Relaxed structures: I4/mmm In(110) on Fm-3m YB12(100)

5 cells of In(110) on 2 of YB12(100), with [1-13] along [001]; the film is strained by +1.3% and +0.3% in the plane and −1.3% along its normal. The learned potential PET-MAD placed the film on the substrate, for up to three pairs of terminations. DFT then relaxed up to 6 Å on each side of the interface, with the rest of the substrate held and the rest of the film rigid, and the same atoms of each slab alone.

The strained slab of I4/mmm In(110) alone (In25), relaxed in r2SCAN+rVV10:
25
Lattice="5.2946 5.2946 0 -5.2946 5.2946 0 0 0 22.4" pbc="T T F"
In 1.042 3.174 6.418
In -2.133 4.236 6.412
In 5.276 5.298 6.41
In 2.101 6.35 6.408
In -1.077 7.411 6.409
In -1.079 2.119 8.82
In 3.162 4.238 8.819
In -0.016 5.298 8.818
In -3.193 6.352 8.82
In 1.042 8.473 8.811
In 1.037 3.183 11.208
In -2.139 4.242 11.208
In 5.273 5.301 11.208
In 2.096 6.36 11.208
In -1.08 7.419 11.208
In -1.079 2.119 13.511
In 3.156 4.237 13.511
In -0.021 5.295 13.511
In -3.197 6.354 13.511
In 1.038 8.472 13.511
In 1.039 3.182 15.816
In -2.138 4.241 15.816
In 5.274 5.3 15.816
In 2.098 6.358 15.816
In -1.079 7.417 15.816

The interface (B72In25Y6), relaxed in r2SCAN+rVV10:
103
Lattice="5.2946 5.2946 0 -5.2946 5.2946 0 0 0 34.56" pbc="T T F"
B -1 4.289 6.516
B -4.286 6.298 6.518
B 1.008 6.298 6.518
B -1 9.584 6.516
B -4.699 4.701 6.55
B 0.596 4.701 6.55
B -0.598 5.892 6.565
B 4.696 5.892 6.565
B -1.981 3.313 7.375
B 3.313 3.313 7.375
B -3.309 7.278 7.377
B 1.986 7.278 7.377
B -1.613 1.615 7.583
B -3.679 3.678 7.569
B 1.616 3.678 7.569
B -1.613 6.91 7.583
B 0.867 2.636 8.804
B -0.863 2.663 8.805
B -2.64 4.429 8.804
B 2.654 4.429 8.804
B -2.666 6.158 8.805
B 2.629 6.158 8.805
B 0.867 7.931 8.804
B -0.863 7.957 8.805
Y 0 5.292 8.994
Y 0 10.586 8.994
B 1.737 1.737 10.071
B -1.774 1.776 10.095
B -3.516 3.517 10.101
B 1.779 3.517 10.101
B -1.736 3.559 10.07
B 3.558 3.559 10.07
B 1.737 7.032 10.071
B -1.774 7.071 10.095
B -0.894 0.894 11.309
B 0.894 0.894 11.309
B -4.4 4.4 11.309
B -0.894 4.4 11.309
B 0.894 4.4 11.309
B 4.4 4.4 11.309
B -0.894 6.189 11.309
B 0.894 6.189 11.309
B 0.004 1.787 12.575
Y -2.648 2.648 12.579
Y 2.647 2.648 12.571
B 0.019 3.505 12.575
B -3.507 5.275 12.577
B -1.788 5.289 12.576
B 1.788 5.3 12.576
B 3.507 5.315 12.577
B -0.021 7.084 12.575
B -0.005 8.803 12.575
B -0.916 0.935 13.823
B -0.846 4.428 13.847
B 0.931 4.38 13.821
B 4.435 4.454 13.85
B -4.435 6.136 13.849
B -0.931 6.209 13.821
B 0.846 6.162 13.846
B 0.916 9.655 13.822
B -1.727 1.774 15.083
B -1.683 3.567 15.101
B 1.782 3.558 15.059
B 3.573 3.611 15.089
B -3.574 6.979 15.089
B -1.783 7.032 15.059
B 1.683 7.022 15.1
B 1.727 8.816 15.082
B 0.749 2.658 16.034
B -2.645 4.578 16.014
B 2.644 6.012 16.014
B -0.749 7.931 16.034
Y 0 0 16.278
B -0.848 2.656 16.349
B 2.648 4.417 16.343
Y 0 5.295 16.268
B -2.649 6.173 16.344
B 0.848 7.933 16.348
In -1.157 2.617 18.69
In 2.702 4.144 18.688
In -2.705 6.453 18.687
In 1.159 7.973 18.688
In -0.002 5.298 19.745
In 0.003 10.585 19.925
In 0.871 2.725 21.454
In -2.543 4.455 21.464
In 2.555 6.154 21.453
In -0.85 7.866 21.473
In -1.053 2.136 23.978
In 3.183 4.254 23.978
In 0.006 5.313 23.978
In -3.171 6.372 23.978
In 1.065 8.489 23.978
In 0.007 0.013 26.282
In 1.066 3.189 26.282
In -2.111 4.248 26.282
In 2.125 6.366 26.282
In -1.052 7.425 26.282
In -1.052 2.135 28.586
In 3.184 4.252 28.586
In 0.007 5.311 28.586
In -3.17 6.37 28.586
In 1.066 8.488 28.586
